Relaxed surfaces of Mg4La3Sb5O21 (P1)

Miller indices refer to the conventional cell with roughly a = 10.3 Å, b = 12.7 Å, c = 7.3 Å, alpha = 73.2°, beta = 90.0°, gamma = 65.9°. A slab's termination, or an adsorbate's site, needn't be the most stable one. Unless it was free, the lattice is the bulk crystal's, which may come from another functional.

A (010) slab (6 La, 8 Mg, 42 O and 10 Sb atoms), relaxed in r2SCAN with the first 23 atoms held:
66
Lattice="7.2824 0 0 0.2222 10.3415 0 0 0 25.3671" pbc="T T F"
O 1.874 1.845 11.586
O 5.493 4.316 11.626
Mg 0.118 5.175 11.552
Sb 3.755 5.161 11.559
O 2.03 6.029 11.619
O 5.656 8.464 11.575
La 3.884 10.337 11.576
O 5.693 1.302 11.815
O 1.84 9.044 11.815
Mg 0.027 0.018 12.058
O 0.368 3.788 13.088
O 3.28 3.918 13.056
O 4.242 6.413 13.053
O 7.162 6.549 13.075
Mg 5.734 2.91 13.185
Mg 1.796 7.434 13.184
Sb 1.844 2.602 13.41
Sb 5.682 7.727 13.404
O 0.446 1.215 13.781
O 3.253 1.255 13.786
O 4.275 9.077 13.776
O 7.077 9.12 13.764
Mg 3.772 5.179 14.756
O 5.686 0.727 7.74
O 2.044 9.705 7.693
O 5.097 7.169 7.811
O 1.031 2.138 7.877
Mg 3.975 10.307 8.037
Sb 0.213 0.271 8.165
O 5.601 4.369 8.209
Mg 4.005 5.528 8.18
O 2.006 5.848 8.214
Mg 0.145 5.139 8.47
O 7.133 8.896 9.004
O 3.351 1.356 9.383
La 1.95 7.674 9.526
Sb 5.618 7.732 9.547
O 4.191 9.08 9.542
La 5.534 2.666 9.582
Sb 1.793 2.479 9.702
O 0.404 0.917 9.979
O 0.473 3.825 10.026
O 7.038 6.48 9.985
O 3.276 3.831 10.106
O 4.187 6.423 10.142
O 5.321 3.893 15.135
O 2.208 6.44 15.143
O 2.017 3.438 15.249
La 0.125 5.168 15.155
O 5.504 6.887 15.247
Sb 3.872 10.332 15.225
Sb 0.23 10.329 15.265
O 5.476 0.803 15.392
O 2.047 9.517 15.388
O 0.405 1.275 16.738
O 3.226 1.285 16.659
O 4.296 9.034 16.656
O 7.117 9.043 16.737
Sb 1.8 2.656 17.015
La 5.337 2.69 17.029
La 2.185 7.638 17.038
Sb 5.721 7.664 17.015
O 0.244 3.754 17.333
O 7.278 6.568 17.335
O 3.218 3.507 17.932
O 4.303 6.813 17.933

A (010) slab (6 La, 8 Mg, 42 O and 10 Sb atoms), relaxed in r2SCAN with the first 22 atoms held:
66
Lattice="7.2824 0 0 0.2222 10.3415 0 0 0 25.2194" pbc="T T F"
Mg 3.772 5.179 11.024
O 5.375 3.898 11.27
O 2.152 6.438 11.268
O 1.945 3.324 11.518
La 0.125 5.168 11.464
O 5.598 7.004 11.513
Sb 0.227 10.326 11.515
Sb 3.869 10.334 11.517
O 5.467 0.749 11.577
O 2.052 9.57 11.568
O 0.388 1.286 12.923
O 4.24 9.012 12.934
O 7.139 9.02 12.925
O 3.28 1.298 12.961
Sb 1.828 2.588 13.374
La 5.479 2.585 13.365
La 2.053 7.74 13.372
Sb 5.685 7.73 13.382
O 0.391 3.847 13.625
O 4.221 6.445 13.748
O 7.135 6.5 13.667
O 3.306 3.811 13.815
O 5.481 4.831 7.218
O 2.099 5.513 7.224
O 5.428 8.37 7.829
O 1.798 1.717 7.911
Mg 0.141 5.183 7.925
Sb 3.795 5.188 7.91
La 3.937 10.293 7.875
Mg 0.24 0.251 8.314
O 5.687 1.102 8.298
O 1.94 9.233 8.313
O 0.357 3.798 9.316
O 3.398 3.858 9.267
O 7.22 6.576 9.306
O 4.184 6.374 9.373
Sb 1.858 2.572 9.61
Sb 5.681 7.766 9.596
Mg 5.791 2.444 9.734
Mg 1.668 7.888 9.705
O 3.304 1.288 10.098
O 4.261 9.065 10.105
O 7.153 9.054 10.091
O 0.373 1.323 10.163
O 1.75 1.72 15.132
O 5.563 8.596 15.133
O 5.517 4.269 15.247
Mg 0.142 5.159 15.288
Sb 3.783 5.163 15.274
O 2.045 6.053 15.253
O 5.6 1.127 15.479
O 2.145 9.2 15.483
Mg 0.168 0.078 15.92
Mg 4.014 10.26 15.974
O 3.334 3.888 16.737
O 4.259 6.462 16.691
O 0.539 3.843 16.794
O 7.061 6.464 16.844
Sb 1.896 2.499 16.904
Sb 5.738 7.83 16.906
La 5.643 2.611 17.121
La 2 7.718 17.124
O 7.207 9.022 17.328
O 3.399 1.391 17.376
O 0.476 1.338 17.511
O 4.281 8.9 17.542

A (111) slab (12 La, 16 Mg, 84 O and 20 Sb atoms), relaxed in r2SCAN with the first 57 atoms held:
132
Lattice="12.5217 0 0 6.2333 11.0903 0 0 0 27.6697" pbc="T T F"
O 5.593 9.703 11.642
O 11.929 1.476 11.68
O 5.696 5.211 11.685
O 11.957 5.92 11.739
O 14.368 7.464 11.702
O 11.84 8.813 11.731
O 1.886 0.012 11.838
O 5.679 2.188 11.752
O 8.145 3.774 11.844
O 8.32 0.07 11.968
O 14.696 3.971 12.204
O 8.413 7.156 12.172
Mg 9.437 5.34 12.442
La 9.634 1.922 12.724
La 15.877 9.253 12.745
Sb 0.209 0.029 12.79
Sb 6.454 3.715 12.78
Mg 12.724 4.215 12.815
Mg 6.46 6.912 12.801
Sb 12.71 7.404 12.775
La 9.544 9.26 12.823
La 3.302 1.924 12.866
Mg 6.516 0.27 13.066
Mg 3.48 5.342 13.143
O 10.742 3.972 13.387
O 4.498 7.159 13.402
O 11.05 0.011 13.74
O 4.543 0.072 13.738
O 4.777 3.784 13.739
O 7.216 2.199 13.835
O 13.477 5.938 13.834
O 13.568 8.813 13.823
O 0.98 1.502 13.886
O 7.214 5.211 13.886
O 11.056 7.458 13.855
O 7.252 9.638 13.883
O 3.125 5.247 15.221
O 13.298 11.069 15.173
O 9.396 1.613 15.286
O 6.938 7.404 15.337
O 9.362 8.825 15.346
O 15.682 9.516 15.269
O 3.118 2.179 15.381
O 13.192 3.745 15.371
O 9.396 5.935 15.415
Sb 13.832 9.266 15.747
Mg 10.672 0.03 15.793
Sb 1.269 1.846 15.819
Sb 7.532 1.835 15.778
Mg 4.41 3.712 15.799
La 10.657 3.735 15.805
Sb 7.488 5.564 15.816
Sb 13.835 5.57 15.771
La 4.402 7.355 15.797
Sb 10.662 7.409 15.787
Sb 7.488 9.274 15.816
Mg 4.217 0.467 15.871
O 15.687 6.713 8.012
O 11.44 10.325 8.051
O 4.595 6.714 8.162
O 4.463 0.425 8.383
O 11.4 3.786 8.533
O 7.172 5.298 9.224
O 7.265 9.537 9.185
O 11.074 0.059 9.251
O 0.954 1.684 9.28
O 7.167 2.092 9.32
O 11.04 7.277 9.317
O 13.533 8.771 9.292
O 4.714 3.695 9.374
O 13.489 5.821 9.353
Sb 5.335 5.595 9.748
Sb 14.789 7.314 9.738
Mg 2.258 0.048 9.796
Sb 5.339 1.723 9.803
Sb 11.651 2.063 9.772
Mg 8.365 3.708 9.818
Sb 11.602 5.34 9.826
La 8.483 7.333 9.767
Sb 11.661 9.229 9.768
Sb 5.451 9.375 9.755
La 2.217 3.707 9.861
Mg 8.166 0.523 10.065
O 16.097 8.826 10.094
O 9.723 2.129 10.183
O 9.726 5.216 10.336
O 6.003 7.47 10.283
O 9.76 9.48 10.272
O 3.468 1.626 10.401
O 3.485 5.879 10.479
O 12.301 11.031 10.466
O 12.327 3.724 10.802
O 8.12 3.728 16.234
O 5.69 2.109 16.289
O 5.642 5.252 16.279
O 11.946 5.936 16.294
O 14.387 7.412 16.279
O 11.972 8.83 16.268
O 5.635 9.548 16.311
O 8.111 11.068 16.297
O 11.947 1.605 16.36
O 1.559 2.217 17.748
O 14.101 5.265 17.723
O 7.763 5.936 17.726
O 10.244 7.368 17.731
O 14.169 9.599 17.732
O 4.197 0.104 17.826
O 7.968 1.586 17.77
O 7.674 8.818 17.77
O 10.38 0.039 17.941
O 3.947 3.988 17.858
O 10.463 3.954 18.233
Mg 8.35 3.974 18.309
Mg 5.459 5.291 18.28
O 4.208 7.197 18.298
Mg 14.621 7.263 18.332
Mg 8.606 10.749 18.537
Mg 12.122 5.488 18.626
La 5.381 9.386 18.7
La 11.84 1.912 18.822
Sb 2.304 3.655 18.819
La 11.693 9.253 18.841
La 5.344 1.998 18.895
Sb 8.469 0.065 18.953
Sb 8.682 7.526 18.961
O 6.578 3.892 19.115
O 12.854 7.259 19.156
O 6.714 11.082 19.269
O 6.575 0.069 19.633
O 13.078 3.905 19.621
O 9.465 9.218 19.637
O 3.251 2.63 20.073
